Relaxed structures from a DFT study of these cases:
- atomic B on the Al-terminated θ-CuAl2(001) surface; 1.4 B atoms/nm²
- subsurface interstitial B under the Al-terminated θ-CuAl2(001) surface; 1.4 B atoms/nm²
- inward diffusion of B at the Al-terminated θ-CuAl2(001) surface; 1.4 B atoms/nm²
- outward diffusion of B at the Al-terminated θ-CuAl2(001) surface; 1.4 B atoms/nm²
- the transition state for diffusion of B into the Al-terminated θ-CuAl2(001) surface; 1.4 B atoms/nm²

They can include metastable forms, forms that only their symmetry keeps from distorting, and reference structures, such as a clean host or a free molecule. Many lattices were held, and may come from another functional. Learned potentials proposed many of the starting structures, and made any amorphous part.

A slab (48 Al, 1 B and 20 Cu atoms), relaxed in rev-vdW-DF2 with the first 24 atoms held:
69
Lattice="8.5418 0 0 0 8.5418 0 0 0 25.7" pbc="T T F"
Al 2.135 0.783 5.5
Al 5.054 2.135 5.5
Al 7.758 2.135 5.5
Al 2.135 3.488 5.5
Al 6.406 5.054 5.5
Al 0.783 6.406 5.5
Al 3.488 6.406 5.5
Al 6.406 7.758 5.5
Cu 0 0 6.717
Cu 4.271 0 6.717
Cu 0 4.271 6.717
Cu 4.271 4.271 6.717
Al 6.406 0.783 7.934
Al 0.783 2.135 7.934
Al 3.488 2.135 7.934
Al 6.406 3.488 7.934
Al 2.135 5.054 7.934
Al 5.054 6.406 7.934
Al 7.758 6.406 7.934
Al 2.135 7.758 7.934
Cu 0 0 9.15
Cu 4.271 0 9.15
Cu 0 4.271 9.15
Cu 4.271 4.271 9.15
Al 3.483 6.405 10.348
Al 2.126 0.772 10.36
Al 5.036 2.135 10.367
Al 7.751 2.135 10.373
Al 2.126 3.498 10.36
Al 6.404 5.044 10.354
Al 0.764 6.405 10.373
Al 6.403 7.764 10.351
Cu 4.26 0 11.556
Cu 8.532 0 11.577
Cu 4.259 4.266 11.558
Cu 8.532 4.267 11.579
Al 6.407 0.782 12.744
Al 3.454 2.133 12.749
Al 6.408 3.487 12.748
Al 5.049 6.403 12.737
Al 0.743 2.133 12.791
Al 2.122 5.051 12.758
Al 7.732 6.403 12.77
Al 2.122 7.749 12.752
Cu 4.268 0.013 13.958
Cu 4.269 4.249 13.963
Cu 8.523 4.271 14.032
Cu 8.523 8.535 14.026
Al 5.058 2.131 15.14
Al 0.819 6.403 15.066
Al 3.59 6.402 15.149
Al 6.374 7.744 15.145
Al 2.107 0.785 15.159
Al 7.774 2.133 15.212
Al 2.106 3.482 15.17
Al 6.375 5.057 15.154
Cu 4.231 4.266 16.435
Cu 4.23 8.54 16.425
Cu 8.525 4.385 16.636
Cu 8.52 8.428 16.618
B 0.678 6.413 17.252
Al 6.353 0.831 17.446
Al 0.827 2.131 17.48
Al 3.483 2.129 17.469
Al 6.355 3.431 17.45
Al 7.133 6.408 17.538
Al 2.232 4.982 17.598
Al 2.224 7.859 17.603
Al 4.576 6.413 17.819

A slab (48 Al, 1 B and 20 Cu atoms), relaxed in rev-vdW-DF2 with the first 24 atoms held:
69
Lattice="8.5418 0 0 0 8.5418 0 0 0 25.7" pbc="T T F"
Al 2.135 0.783 5.5
Al 5.054 2.135 5.5
Al 7.758 2.135 5.5
Al 2.135 3.488 5.5
Al 6.406 5.054 5.5
Al 0.783 6.406 5.5
Al 3.488 6.406 5.5
Al 6.406 7.758 5.5
Cu 0 0 6.717
Cu 4.271 0 6.717
Cu 0 4.271 6.717
Cu 4.271 4.271 6.717
Al 6.406 0.783 7.934
Al 0.783 2.135 7.934
Al 3.488 2.135 7.934
Al 6.406 3.488 7.934
Al 2.135 5.054 7.934
Al 5.054 6.406 7.934
Al 7.758 6.406 7.934
Al 2.135 7.758 7.934
Cu 0 0 9.15
Cu 4.271 0 9.15
Cu 0 4.271 9.15
Cu 4.271 4.271 9.15
Al 2.136 3.486 10.348
Al 2.135 0.754 10.376
Al 5.045 2.127 10.364
Al 7.768 2.127 10.365
Al 6.407 5.045 10.35
Al 0.778 6.413 10.376
Al 3.493 6.413 10.377
Al 6.406 7.769 10.38
Cu 0.008 4.271 11.555
Cu 4.264 4.27 11.555
Cu 4.273 8.535 11.588
Cu 8.539 8.535 11.589
Al 0.786 2.116 12.732
Al 3.481 2.115 12.731
Al 6.407 3.454 12.685
Al 2.135 5.066 12.738
Al 6.406 0.759 12.781
Al 5.057 6.392 12.768
Al 7.757 6.392 12.767
Al 2.134 7.766 12.796
Cu 0.024 4.25 13.964
Cu 4.247 4.25 13.962
Cu 4.272 8.485 14.051
Cu 8.537 8.485 14.053
Al 4.984 2.073 15.083
Al 7.826 2.074 15.085
Al 2.134 3.385 15.127
Al 6.406 5.06 15.126
Al 0.766 6.341 15.197
Al 3.492 6.341 15.189
Al 2.132 0.695 15.275
Al 6.404 7.748 15.29
B 6.404 3.153 16.343
Cu 4.388 4.16 16.485
Cu 8.415 4.159 16.494
Cu 4.306 8.527 16.603
Cu 8.498 8.525 16.609
Al 6.401 1.199 17.475
Al 0.826 2.095 17.542
Al 2.132 4.862 17.458
Al 5.043 6.36 17.498
Al 7.743 6.359 17.499
Al 2.133 7.501 17.463
Al 3.456 2.099 17.551
Al 6.387 3.955 18.348

A slab (48 Al, 1 B and 20 Cu atoms), relaxed in rev-vdW-DF2 with the first 24 atoms held:
69
Lattice="8.5418 0 0 0 8.5418 0 0 0 25.7" pbc="T T F"
Al 2.135 0.783 5.5
Al 5.054 2.135 5.5
Al 7.758 2.135 5.5
Al 2.135 3.488 5.5
Al 6.406 5.054 5.5
Al 0.783 6.406 5.5
Al 3.488 6.406 5.5
Al 6.406 7.758 5.5
Cu 0 0 6.717
Cu 4.271 0 6.717
Cu 0 4.271 6.717
Cu 4.271 4.271 6.717
Al 6.406 0.783 7.934
Al 0.783 2.135 7.934
Al 3.488 2.135 7.934
Al 6.406 3.488 7.934
Al 2.135 5.054 7.934
Al 5.054 6.406 7.934
Al 7.758 6.406 7.934
Al 2.135 7.758 7.934
Cu 0 0 9.15
Cu 4.271 0 9.15
Cu 0 4.271 9.15
Cu 4.271 4.271 9.15
Al 2.127 3.475 10.343
Al 6.407 5.055 10.348
Al 2.119 0.754 10.37
Al 5.039 2.123 10.367
Al 7.755 2.125 10.37
Al 0.737 6.414 10.395
Al 3.468 6.409 10.352
Al 6.403 7.767 10.364
Cu 8.506 0.018 11.62
Cu 8.521 4.245 11.574
Cu 4.257 4.287 11.552
Cu 4.249 8.51 11.577
Al 3.467 2.113 12.695
Al 6.349 3.464 12.701
Al 2.087 5.095 12.703
Al 6.329 0.737 12.757
Al 0.808 2.128 12.774
Al 5.024 6.402 12.787
Al 7.727 6.416 12.768
Al 2.062 7.773 12.774
Cu 8.455 4.245 13.992
Cu 4.2 4.263 13.959
Cu 4.161 8.499 14.039
Cu 8.434 0.073 14.141
Al 7.119 2.104 15.077
B 0.657 2.16 15.137
Al 2.147 3.659 15.123
Al 6.272 5.007 15.166
Al 0.643 6.362 15.223
Al 3.368 6.369 15.205
Al 2.091 0.554 15.289
Al 4.586 2.091 15.314
Al 6.259 7.713 15.253
Cu 8.391 3.974 16.441
Cu 4.064 4.264 16.528
Cu 8.296 8.32 16.706
Cu 4.068 8.474 16.683
Al 6.201 0.882 17.511
Al 0.776 1.9 17.485
Al 5.012 6.334 17.494
Al 6.167 3.53 17.553
Al 1.906 4.825 17.612
Al 7.661 6.07 17.567
Al 1.943 7.472 17.552
Al 3.549 2.162 17.833

A slab (48 Al, 1 B and 20 Cu atoms), relaxed in rev-vdW-DF2 with the first 24 atoms held:
69
Lattice="8.5418 0 0 0 8.5418 0 0 0 25.7" pbc="T T F"
Al 2.135 0.783 5.5
Al 5.054 2.135 5.5
Al 7.758 2.135 5.5
Al 2.135 3.488 5.5
Al 6.406 5.054 5.5
Al 0.783 6.406 5.5
Al 3.488 6.406 5.5
Al 6.406 7.758 5.5
Cu 0 0 6.717
Cu 4.271 0 6.717
Cu 0 4.271 6.717
Cu 4.271 4.271 6.717
Al 6.406 0.783 7.934
Al 0.783 2.135 7.934
Al 3.488 2.135 7.934
Al 6.406 3.488 7.934
Al 2.135 5.054 7.934
Al 5.054 6.406 7.934
Al 7.758 6.406 7.934
Al 2.135 7.758 7.934
Cu 0 0 9.15
Cu 4.271 0 9.15
Cu 0 4.271 9.15
Cu 4.271 4.271 9.15
Al 2.135 0.786 10.349
Al 6.414 7.746 10.344
Al 5.073 2.139 10.353
Al 7.805 2.146 10.394
Al 2.137 3.499 10.366
Al 6.421 5.022 10.371
Al 0.787 6.396 10.373
Al 3.503 6.394 10.366
Cu 4.282 0.016 11.551
Cu 4.29 4.24 11.578
Cu 0.033 4.292 11.621
Cu 0.02 8.519 11.573
Al 6.452 0.826 12.7
Al 5.072 6.385 12.696
Al 2.19 7.732 12.697
Al 3.516 2.134 12.785
Al 0.81 2.152 12.769
Al 6.477 3.506 12.78
Al 2.209 5.002 12.764
Al 7.732 6.402 12.77
Cu 4.377 4.23 14.041
Cu 0.086 8.52 13.99
Cu 4.338 8.535 13.956
Cu 0.101 4.348 14.147
Al 1.419 6.389 15.075
B 7.881 6.432 15.128
Al 6.393 7.932 15.119
Al 2.267 0.747 15.16
Al 5.167 2.099 15.204
Al 7.894 2.094 15.229
Al 2.279 3.45 15.269
Al 6.442 4.83 15.303
Al 3.952 6.36 15.316
Cu 0.143 8.265 16.437
Cu 4.474 8.529 16.521
Cu 0.234 4.059 16.719
Cu 4.463 4.201 16.692
Al 3.541 2.053 17.506
Al 2.333 5.175 17.515
Al 7.775 6.192 17.485
Al 6.626 0.55 17.614
Al 0.892 1.816 17.56
Al 6.589 3.197 17.556
Al 2.365 7.82 17.552
Al 4.997 6.431 17.83

A slab (48 Al, 1 B and 20 Cu atoms), relaxed in rev-vdW-DF2 with the first 24 atoms held:
69
Lattice="8.5418 0 0 0 8.5418 0 0 0 25.7" pbc="T T F"
Al 2.135 0.783 5.5
Al 5.054 2.135 5.5
Al 7.758 2.135 5.5
Al 2.135 3.488 5.5
Al 6.406 5.054 5.5
Al 0.783 6.406 5.5
Al 3.488 6.406 5.5
Al 6.406 7.758 5.5
Cu 0 0 6.717
Cu 4.271 0 6.717
Cu 0 4.271 6.717
Cu 4.271 4.271 6.717
Al 6.406 0.783 7.934
Al 0.783 2.135 7.934
Al 3.488 2.135 7.934
Al 6.406 3.488 7.934
Al 2.135 5.054 7.934
Al 5.054 6.406 7.934
Al 7.758 6.406 7.934
Al 2.135 7.758 7.934
Cu 0 0 9.15
Cu 4.271 0 9.15
Cu 0 4.271 9.15
Cu 4.271 4.271 9.15
Al 5.071 2.132 10.339
Al 6.419 5.055 10.349
Al 3.494 6.413 10.348
Al 2.124 0.775 10.373
Al 7.783 2.138 10.379
Al 2.124 3.498 10.367
Al 0.764 6.414 10.39
Al 6.416 7.784 10.369
Cu 4.28 4.275 11.545
Cu 4.274 0.003 11.564
Cu 8.54 0.005 11.586
Cu 0 4.287 11.589
Al 3.444 2.134 12.71
Al 6.435 3.494 12.75
Al 2.12 5.098 12.738
Al 5.087 6.43 12.739
Al 6.418 0.794 12.78
Al 0.728 2.144 12.809
Al 7.776 6.418 12.811
Al 2.127 7.773 12.784
Cu 4.271 4.297 13.905
Cu 4.275 0.022 13.978
Cu 0.006 4.304 14.071
Cu 8.521 8.532 14.065
Al 5.127 2.174 15.109
Al 2.16 3.464 15.117
Al 2.118 0.782 15.15
Al 6.352 4.941 15.238
Al 6.373 7.726 15.178
Al 7.835 2.137 15.275
Al 0.877 6.407 15.258
Al 3.652 6.433 15.292
B 4.143 4.16 15.937
Cu 4.251 0.225 16.441
Cu 0.228 4.318 16.611
Cu 0.004 8.458 16.604
Al 7.334 6.304 17.404
Al 1.161 2.103 17.494
Al 3.9 2.527 17.53
Al 2.563 5.013 17.458
Al 2.162 7.738 17.495
Cu 5.172 4.834 17.603
Al 6.405 0.603 17.68
Al 6.943 3.17 17.771
Al 4.688 7.109 18.205

A slab (48 Al, 1 B and 20 Cu atoms), relaxed in rev-vdW-DF2 with the first 24 atoms held:
69
Lattice="8.5418 0 0 0 8.5418 0 0 0 25.7" pbc="T T F"
Al 2.135 0.783 5.5
Al 5.054 2.135 5.5
Al 7.758 2.135 5.5
Al 2.135 3.488 5.5
Al 6.406 5.054 5.5
Al 0.783 6.406 5.5
Al 3.488 6.406 5.5
Al 6.406 7.758 5.5
Cu 0 0 6.717
Cu 4.271 0 6.717
Cu 0 4.271 6.717
Cu 4.271 4.271 6.717
Al 6.406 0.783 7.934
Al 0.783 2.135 7.934
Al 3.488 2.135 7.934
Al 6.406 3.488 7.934
Al 2.135 5.054 7.934
Al 5.054 6.406 7.934
Al 7.758 6.406 7.934
Al 2.135 7.758 7.934
Cu 0 0 9.15
Cu 4.271 0 9.15
Cu 0 4.271 9.15
Cu 4.271 4.271 9.15
Al 2.134 0.791 10.331
Al 2.135 3.477 10.33
Al 0.767 6.406 10.335
Al 3.486 6.406 10.338
Al 5.056 2.135 10.365
Al 7.765 2.135 10.375
Al 6.43 5.038 10.373
Al 6.429 7.773 10.373
Cu 0.007 0.037 11.588
Cu 4.317 -0.001 11.565
Cu 0.008 4.232 11.587
Cu 4.317 4.271 11.565
Al 2.181 4.968 12.649
Al 2.181 7.845 12.65
Al 6.476 0.764 12.829
Al 3.494 2.135 12.775
Al 6.476 3.505 12.827
Al 5.113 6.406 12.766
Al 7.832 6.406 12.772
Al 0.771 2.134 12.859
Cu 4.291 4.282 13.973
B 1.299 6.405 13.982
Cu 4.291 8.529 13.975
Cu 0.097 4.382 14.129
Cu 0.096 8.43 14.131
Al 5.1 2.135 15.121
Al 3.324 6.406 15.111
Al 2.157 0.789 15.233
Al 2.158 3.477 15.229
Al 6.404 5.051 15.21
Al 6.404 7.758 15.213
Al 7.834 2.134 15.324
Al 0.679 6.406 15.955
Cu 4.23 4.313 16.419
Cu 4.231 8.498 16.422
Cu 8.487 0.029 16.782
Cu 8.487 4.239 16.776
Al 6.279 0.83 17.505
Al 3.646 2.135 17.495
Al 6.279 3.444 17.505
Al 0.999 2.136 17.59
Al 7.161 6.4 17.615
Al 2.187 4.93 17.713
Al 4.528 6.404 17.726
Al 2.187 7.877 17.714

A slab (48 Al, 1 B and 20 Cu atoms), relaxed in rev-vdW-DF2 with the first 24 atoms held:
69
Lattice="8.5418 0 0 0 8.5418 0 0 0 25.7" pbc="T T F"
Al 2.135 0.783 5.5
Al 5.054 2.135 5.5
Al 7.758 2.135 5.5
Al 2.135 3.488 5.5
Al 6.406 5.054 5.5
Al 0.783 6.406 5.5
Al 3.488 6.406 5.5
Al 6.406 7.758 5.5
Cu 0 0 6.717
Cu 4.271 0 6.717
Cu 0 4.271 6.717
Cu 4.271 4.271 6.717
Al 6.406 0.783 7.934
Al 0.783 2.135 7.934
Al 3.488 2.135 7.934
Al 6.406 3.488 7.934
Al 2.135 5.054 7.934
Al 5.054 6.406 7.934
Al 7.758 6.406 7.934
Al 2.135 7.758 7.934
Cu 0 0 9.15
Cu 4.271 0 9.15
Cu 0 4.271 9.15
Cu 4.271 4.271 9.15
Al 5.168 2.132 10.221
Al 2.099 0.746 10.33
Al 2.101 3.516 10.316
Al 3.444 6.412 10.328
Al 7.813 2.13 10.402
Al 6.395 5.056 10.376
Al 0.704 6.412 10.426
Al 6.397 7.768 10.388
Cu 8.49 0.043 11.635
Cu 8.488 4.228 11.61
Cu 4.237 4.361 11.561
Cu 4.236 8.466 11.57
Al 3.507 2.143 12.236
Al 6.278 0.761 12.82
Al 6.276 3.484 12.787
Al 2.004 5.08 12.763
Al 7.636 6.417 12.799
Al 2.002 7.758 12.803
Al 0.81 2.127 12.929
Al 4.898 6.418 12.867
Cu 4.016 4.166 14.023
Cu 8.362 4.276 14.029
Cu 4.003 0.098 14.076
B 2.774 2.09 14.132
Cu 8.366 8.538 14.094
Al 7.517 2.135 15.209
Al 6.172 5.056 15.194
Al 0.592 6.399 15.227
Al 3.291 6.403 15.247
Al 4.783 2.132 15.34
Al 6.166 7.797 15.255
Al 1.89 3.609 15.367
Al 1.893 0.709 15.507
Cu 8.303 4.263 16.52
Cu 8.342 0.021 16.631
Cu 4.052 4.306 16.601
Cu 4.022 8.533 16.731
Al 6.184 3.504 17.54
Al 4.945 6.402 17.545
Al 7.555 6.397 17.518
Al 6.194 0.862 17.567
Al 1.913 7.422 17.571
Al 0.525 2.184 17.665
Al 3.248 2.186 17.7
Al 1.889 4.75 17.817

A slab (48 Al, 1 B and 20 Cu atoms), relaxed in rev-vdW-DF2 with the first 24 atoms held:
69
Lattice="8.5418 0 0 0 8.5418 0 0 0 25.7" pbc="T T F"
Al 2.135 0.783 5.5
Al 5.054 2.135 5.5
Al 7.758 2.135 5.5
Al 2.135 3.488 5.5
Al 6.406 5.054 5.5
Al 0.783 6.406 5.5
Al 3.488 6.406 5.5
Al 6.406 7.758 5.5
Cu 0 0 6.717
Cu 4.271 0 6.717
Cu 0 4.271 6.717
Cu 4.271 4.271 6.717
Al 6.406 0.783 7.934
Al 0.783 2.135 7.934
Al 3.488 2.135 7.934
Al 6.406 3.488 7.934
Al 2.135 5.054 7.934
Al 5.054 6.406 7.934
Al 7.758 6.406 7.934
Al 2.135 7.758 7.934
Cu 0 0 9.15
Cu 4.271 0 9.15
Cu 0 4.271 9.15
Cu 4.271 4.271 9.15
Al 0.787 6.407 10.346
Al 2.144 0.773 10.373
Al 5.043 2.135 10.38
Al 7.767 2.131 10.352
Al 2.145 3.496 10.359
Al 6.401 5.05 10.372
Al 3.519 6.41 10.377
Al 6.398 7.766 10.377
Cu 4.277 0.006 11.593
Cu 0.002 4.276 11.55
Cu 4.279 4.272 11.584
Cu 8.54 8.531 11.553
Al 0.815 2.129 12.686
Al 2.154 5.07 12.718
Al 7.742 6.409 12.731
Al 2.152 7.767 12.745
Al 6.419 0.776 12.777
Al 3.511 2.138 12.783
Al 6.417 3.476 12.759
Al 5.043 6.418 12.796
Cu 0.019 4.293 13.943
Cu 4.318 4.275 14.038
Cu 0.012 8.515 13.97
Cu 4.323 0.017 14.067
Al 2.183 0.713 15.1
Al 7.758 2.142 15.125
Al 2.191 3.565 15.091
Al 0.878 6.405 15.117
Al 6.459 5.083 15.155
Al 6.467 7.81 15.225
Al 5.062 2.152 15.289
Al 3.567 6.413 15.259
B 1.112 2.139 16.361
Cu 0.085 4.202 16.427
Cu 0.118 0.158 16.533
Cu 4.275 0.059 16.639
Cu 4.262 4.262 16.579
Al 7.931 6.443 17.447
Al 6.457 0.876 17.508
Al 3.078 2.161 17.464
Al 6.435 3.579 17.492
Al 5.289 6.417 17.465
Al 2.176 7.573 17.472
Al 2.129 4.923 17.696
Al 0.346 2.437 18.363

A slab (48 Al, 1 B and 20 Cu atoms), relaxed in rev-vdW-DF2 with the first 24 atoms held:
69
Lattice="8.5418 0 0 0 8.5418 0 0 0 25.7" pbc="T T F"
Al 2.135 0.783 5.5
Al 5.054 2.135 5.5
Al 7.758 2.135 5.5
Al 2.135 3.488 5.5
Al 6.406 5.054 5.5
Al 0.783 6.406 5.5
Al 3.488 6.406 5.5
Al 6.406 7.758 5.5
Cu 0 0 6.717
Cu 4.271 0 6.717
Cu 0 4.271 6.717
Cu 4.271 4.271 6.717
Al 6.406 0.783 7.934
Al 0.783 2.135 7.934
Al 3.488 2.135 7.934
Al 6.406 3.488 7.934
Al 2.135 5.054 7.934
Al 5.054 6.406 7.934
Al 7.758 6.406 7.934
Al 2.135 7.758 7.934
Cu 0 0 9.15
Cu 4.271 0 9.15
Cu 0 4.271 9.15
Cu 4.271 4.271 9.15
Al 2.136 3.483 10.348
Al 2.136 0.763 10.372
Al 5.042 2.126 10.362
Al 7.772 2.126 10.357
Al 6.406 5.035 10.366
Al 0.778 6.404 10.351
Al 3.498 6.403 10.352
Al 6.407 7.751 10.371
Cu 4.274 4.26 11.557
Cu 8.54 4.259 11.556
Cu 4.273 8.531 11.577
Cu 8.541 8.532 11.577
Al 6.405 3.452 12.747
Al 2.135 5.05 12.733
Al 5.052 6.409 12.747
Al 7.758 6.408 12.744
Al 6.407 0.741 12.791
Al 0.789 2.122 12.756
Al 3.489 2.12 12.758
Al 2.135 7.734 12.771
Cu 4.287 4.27 13.96
Cu 8.521 4.27 13.959
Cu 0.004 8.524 14.029
Cu 4.268 8.523 14.029
Al 2.135 0.818 15.069
Al 2.134 3.591 15.146
Al 6.403 5.06 15.14
Al 3.476 6.376 15.146
Al 5.056 2.108 15.165
Al 7.753 2.107 15.161
Al 0.789 6.375 15.152
Al 6.409 7.778 15.214
Cu 4.268 4.234 16.428
Cu 8.538 4.228 16.428
Cu 0.112 8.52 16.629
Cu 4.156 8.524 16.626
B 2.139 0.677 17.253
Al 7.704 6.349 17.449
Al 5.102 6.357 17.448
Al 6.406 0.836 17.48
Al 6.402 3.495 17.476
Al 2.141 7.131 17.531
Al 0.692 2.224 17.598
Al 3.574 2.233 17.597
Al 2.13 4.574 17.819

A slab (48 Al, 1 B and 20 Cu atoms), relaxed in rev-vdW-DF2 with the first 24 atoms held:
69
Lattice="8.5418 0 0 0 8.5418 0 0 0 25.7" pbc="T T F"
Al 2.135 0.783 5.5
Al 5.054 2.135 5.5
Al 7.758 2.135 5.5
Al 2.135 3.488 5.5
Al 6.406 5.054 5.5
Al 0.783 6.406 5.5
Al 3.488 6.406 5.5
Al 6.406 7.758 5.5
Cu 0 0 6.717
Cu 4.271 0 6.717
Cu 0 4.271 6.717
Cu 4.271 4.271 6.717
Al 6.406 0.783 7.934
Al 0.783 2.135 7.934
Al 3.488 2.135 7.934
Al 6.406 3.488 7.934
Al 2.135 5.054 7.934
Al 5.054 6.406 7.934
Al 7.758 6.406 7.934
Al 2.135 7.758 7.934
Cu 0 0 9.15
Cu 4.271 0 9.15
Cu 0 4.271 9.15
Cu 4.271 4.271 9.15
Al 2.122 0.77 10.343
Al 5.04 2.147 10.343
Al 3.498 6.394 10.339
Al 6.415 7.773 10.338
Al 7.758 2.13 10.375
Al 2.139 3.49 10.377
Al 6.4 5.057 10.375
Al 0.779 6.409 10.379
Cu 4.267 8.538 11.531
Cu 4.267 4.271 11.572
Cu 8.536 4.269 11.557
Cu 8.539 8.539 11.572
Al 6.425 0.777 12.742
Al 3.487 2.155 12.738
Al 5.048 6.379 12.747
Al 2.106 7.755 12.747
Al 0.777 2.134 12.788
Al 6.402 3.488 12.791
Al 2.128 5.048 12.789
Al 7.755 6.401 12.787
Cu 4.264 8.538 13.875
Cu 4.265 4.265 14.046
Cu 8.534 4.266 13.976
Cu 8.535 8.535 14.042
Al 6.421 7.721 15.149
Al 2.101 0.816 15.152
Al 7.805 2.133 15.195
Al 5.079 2.151 15.15
Al 2.123 3.54 15.193
Al 6.398 4.997 15.204
Al 0.716 6.398 15.202
Al 3.441 6.375 15.153
Cu 4.257 8.537 16.176
Cu 8.525 4.266 16.531
Cu 8.537 0.002 16.609
Cu 4.26 4.264 16.615
Al 1.005 2.189 17.435
Al 6.438 3.243 17.433
Al 2.075 5.268 17.443
Al 7.529 6.362 17.445
Al 6.284 0.576 17.744
Al 4.859 6.508 17.74
Al 2.242 7.934 17.742
Al 3.672 2.009 17.755
B 4.262 8.527 18.262

A slab (48 Al, 1 B and 20 Cu atoms), relaxed in rev-vdW-DF2 with the first 24 atoms held:
69
Lattice="8.5418 0 0 0 8.5418 0 0 0 25.7" pbc="T T F"
Al 2.135 0.783 5.5
Al 5.054 2.135 5.5
Al 7.758 2.135 5.5
Al 2.135 3.488 5.5
Al 6.406 5.054 5.5
Al 0.783 6.406 5.5
Al 3.488 6.406 5.5
Al 6.406 7.758 5.5
Cu 0 0 6.717
Cu 4.271 0 6.717
Cu 0 4.271 6.717
Cu 4.271 4.271 6.717
Al 6.406 0.783 7.934
Al 0.783 2.135 7.934
Al 3.488 2.135 7.934
Al 6.406 3.488 7.934
Al 2.135 5.054 7.934
Al 5.054 6.406 7.934
Al 7.758 6.406 7.934
Al 2.135 7.758 7.934
Cu 0 0 9.15
Cu 4.271 0 9.15
Cu 0 4.271 9.15
Cu 4.271 4.271 9.15
Al 5.064 2.145 10.345
Al 3.486 6.406 10.35
Al 2.133 0.804 10.351
Al 7.786 2.153 10.37
Al 2.125 3.536 10.397
Al 6.416 5.056 10.375
Al 0.774 6.407 10.368
Al 6.418 7.772 10.365
Cu 0.03 0.022 11.577
Cu 4.254 0.013 11.55
Cu 4.294 4.293 11.574
Cu 8.52 4.307 11.622
Al 6.426 0.804 12.691
Al 3.448 2.185 12.7
Al 5.077 6.463 12.694
Al 0.766 2.21 12.775
Al 6.409 3.463 12.776
Al 2.119 5.085 12.769
Al 7.804 6.484 12.761
Al 2.138 7.791 12.782
Cu 0.045 0.111 14.036
Cu 4.28 0.07 13.956
Cu 4.289 4.362 13.994
Cu 8.462 4.378 14.147
Al 4.894 2.125 15.116
B 6.393 3.615 15.142
Al 6.425 5.694 15.076
Al 2.177 0.902 15.207
Al 2.174 3.626 15.231
Al 3.524 6.544 15.159
Al 7.992 2.176 15.3
Al 0.821 6.555 15.264
Al 6.458 8.225 15.311
Cu 4.551 4.418 16.442
Cu 4.292 0.21 16.522
Cu 0.076 0.193 16.681
Cu 0.204 4.508 16.713
Al 6.622 3.493 17.492
Al 2.454 5.179 17.548
Al 5.01 6.642 17.545
Al 7.654 6.609 17.516
Al 2.223 7.824 17.505
Al 1.054 2.323 17.563
Al 3.698 2.362 17.597
Al 6.396 0.718 17.831

A slab (48 Al, 1 B and 20 Cu atoms), relaxed in rev-vdW-DF2 with the first 24 atoms held:
69
Lattice="8.5418 0 0 0 8.5418 0 0 0 25.7" pbc="T T F"
Al 2.135 0.783 5.5
Al 5.054 2.135 5.5
Al 7.758 2.135 5.5
Al 2.135 3.488 5.5
Al 6.406 5.054 5.5
Al 0.783 6.406 5.5
Al 3.488 6.406 5.5
Al 6.406 7.758 5.5
Cu 0 0 6.717
Cu 4.271 0 6.717
Cu 0 4.271 6.717
Cu 4.271 4.271 6.717
Al 6.406 0.783 7.934
Al 0.783 2.135 7.934
Al 3.488 2.135 7.934
Al 6.406 3.488 7.934
Al 2.135 5.054 7.934
Al 5.054 6.406 7.934
Al 7.758 6.406 7.934
Al 2.135 7.758 7.934
Cu 0 0 9.15
Cu 4.271 0 9.15
Cu 0 4.271 9.15
Cu 4.271 4.271 9.15
Al 2.135 3.488 10.344
Al 2.135 0.753 10.377
Al 5.048 2.129 10.36
Al 7.77 2.128 10.367
Al 6.409 5.05 10.351
Al 0.778 6.415 10.379
Al 3.495 6.414 10.377
Al 6.408 7.775 10.382
Cu 0.009 4.274 11.557
Cu 4.267 4.273 11.552
Cu 4.274 8.539 11.587
Cu 8.54 8.537 11.592
Al 0.785 2.119 12.735
Al 3.479 2.121 12.723
Al 6.411 3.455 12.682
Al 2.136 5.068 12.734
Al 6.409 0.762 12.785
Al 5.062 6.397 12.764
Al 7.763 6.395 12.775
Al 2.133 7.769 12.796
Cu 0.028 4.251 13.97
Cu 4.25 4.253 13.952
Cu 4.274 8.49 14.047
Cu 8.537 8.486 14.06
Al 4.991 2.077 15.074
Al 7.835 2.078 15.088
Al 2.143 3.382 15.123
Al 6.405 5.068 15.123
Al 0.764 6.342 15.202
Al 3.488 6.345 15.171
Al 2.135 0.695 15.275
Al 6.399 7.751 15.292
B 6.408 3.161 16.335
Cu 4.378 4.168 16.459
Cu 8.407 4.16 16.51
Cu 4.301 0 16.597
Cu 8.496 8.527 16.622
Al 6.397 1.212 17.474
Al 0.861 2.092 17.523
Al 2.129 4.85 17.459
Al 5.002 6.367 17.501
Al 7.715 6.363 17.496
Al 2.134 7.495 17.459
Al 3.498 2.116 17.584
Al 6.314 3.961 18.339
